Relaxed structures: I4/mmm OsAl2(001) on P42/mnm MgF2(110)

2 cells of OsAl2(001) on 1 of MgF2(110), with [010] along [001]; the film is strained by +3.0% and −3.9% in the plane and +0.9% along its normal. The learned potential PET-MAD placed the film on the substrate, for up to three pairs of terminations. DFT then relaxed up to 6 Å on each side of the interface, with the rest of the substrate held and the rest of the film rigid, and the same atoms of each slab alone.

The interface (24 Al, 24 F, 12 Mg and 12 Os atoms), relaxed in r2SCAN+rVV10:
72
Lattice="3.0267 0 0 0 6.4861 0 0 0 57.6" pbc="T T F"
F 3.024 0.006 6.691
Mg 1.512 0.001 7.842
F 1.515 2.018 7.889
F 1.515 4.469 7.878
Mg 0.002 3.244 8.097
F 3.025 6.482 9.248
F 0 3.248 10.004
Mg 0 0 11.22
F 1.514 1.288 11.253
Mg 1.513 3.245 11.301
F 1.514 5.201 11.258
F 0 3.243 12.551
F 0 0 13.235
Mg 1.513 0 14.515
F 1.513 1.963 14.515
Mg 0 3.243 14.515
F 1.513 4.523 14.515
F 0 0 15.794
F 0 3.243 16.478
Mg 0 0 17.758
F 1.513 1.28 17.758
Mg 1.513 3.243 17.758
F 1.513 5.206 17.758
F 0 3.243 19.037
F 0 0 19.721
Mg 1.513 0.002 21.016
F 1.513 1.967 21.01
Mg 3.026 3.245 21.004
F 1.513 4.523 21.011
F 3.026 0.001 22.299
F 3.026 3.251 22.984
F 1.512 1.3 24.225
Mg 1.512 3.25 24.243
F 1.512 5.2 24.224
Mg 3.026 0.007 24.289
F 3.025 3.251 25.578
Al 3.024 0.013 27.415
Al 3.024 3.256 27.455
Os 1.51 1.655 28.84
Os 1.51 4.857 28.84
Al 3.024 0.013 30.105
Al 3.024 3.256 30.138
Al 1.51 1.632 31.601
Al 1.51 4.881 31.601
Os 3.024 0.013 32.944
Os 3.024 3.257 32.944
Al 1.51 1.635 34.294
Al 1.51 4.878 34.294
Al 3.024 0.013 35.776
Al 3.024 3.257 35.776
Os 1.51 1.635 37.125
Os 1.51 4.878 37.125
Al 3.024 0.013 38.475
Al 3.024 3.257 38.475
Al 1.51 1.635 39.957
Al 1.51 4.878 39.957
Os 3.024 0.013 41.306
Os 3.024 3.257 41.306
Al 1.51 1.635 42.656
Al 1.51 4.878 42.656
Al 3.024 0.013 44.138
Al 3.024 3.257 44.138
Os 1.51 1.635 45.487
Os 1.51 4.878 45.487
Al 3.025 0.014 46.8
Al 3.025 3.257 46.8
Al 1.514 1.635 48.284
Al 1.514 4.878 48.284
Os 0.003 0.013 49.605
Os 0.003 3.256 49.605
Al 1.516 1.635 50.945
Al 1.516 4.878 50.945

The strained slab of I4/mmm OsAl2(001) alone (24 Al and 12 Os atoms), relaxed in r2SCAN+rVV10:
36
Lattice="3.0267 0 0 0 6.4861 0 0 0 38.4" pbc="T T F"
Al 3.023 0.021 7.462
Al 3.023 3.264 7.462
Os 1.509 1.642 8.819
Os 1.509 4.886 8.819
Al 3.022 0.021 10.121
Al 3.022 3.264 10.121
Al 1.506 1.643 11.592
Al 1.506 4.886 11.592
Os 3.019 0.022 12.928
Os 3.019 3.265 12.928
Al 1.505 1.643 14.278
Al 1.505 4.886 14.278
Al 3.019 0.022 15.76
Al 3.019 3.265 15.76
Os 1.505 1.643 17.11
Os 1.505 4.886 17.11
Al 3.019 0.022 18.459
Al 3.019 3.265 18.459
Al 1.505 1.643 19.941
Al 1.505 4.886 19.941
Os 3.019 0.022 21.291
Os 3.019 3.265 21.291
Al 1.505 1.643 22.64
Al 1.505 4.886 22.64
Al 3.019 0.022 24.122
Al 3.019 3.265 24.122
Os 1.505 1.643 25.472
Os 1.505 4.886 25.472
Al 3.02 0.022 26.784
Al 3.02 3.265 26.784
Al 1.509 1.643 28.268
Al 1.509 4.886 28.268
Os 3.024 0.021 29.589
Os 3.024 3.264 29.589
Al 1.511 1.644 30.929
Al 1.511 4.887 30.929
